Relaxed surfaces of YPdF7 (P21)

Miller indices refer to the conventional cell with roughly a = 6.0 Å, b = 5.5 Å, c = 8.1 Å, beta = 101.3°. A slab's termination, or an adsorbate's site, needn't be the most stable one. Unless it was free, the lattice is the bulk crystal's, which may come from another functional.

A (001) slab (28 F, 4 Pd and 4 Y atoms), relaxed in r2SCAN:
36
Lattice="5.4392 0 0 0 5.8116 0 0 0 31.3193" pbc="T T F"
F 3.99 2.207 7.605
F 0.132 0.897 9.295
F 2.871 0.648 9.405
F 5.358 3.59 9.402
Pd 4.103 2.136 9.453
F 2.685 3.443 9.579
Y 1.308 5.082 10.356
F 4.245 2.122 11.428
F 4.948 5.354 11.53
F 2.256 0.29 11.964
F 1.495 3.508 12.004
Y 4.065 0.669 13.164
F 5.257 2.529 13.873
Pd 1.411 3.598 13.922
F 2.42 1.989 13.986
F 3.051 4.583 13.982
F 0.412 5.236 13.972
F 4.085 0.696 15.497
F 1.365 3.609 15.822
F 5.139 2.316 17.334
F 3.132 4.881 17.347
F 0.331 5.534 17.337
Pd 4.13 0.707 17.397
F 2.538 1.776 17.446
Y 1.345 3.636 18.155
F 4.214 0.797 19.315
F 4.975 4.015 19.355
F 2.229 4.763 19.789
F 1.525 2.183 19.892
Y 4.028 5.035 20.963
F 5.404 0.862 21.74
F 2.638 0.715 21.917
Pd 1.384 2.169 21.866
F 0.152 3.657 21.914
F 2.852 3.408 22.024
F 1.27 2.098 23.714
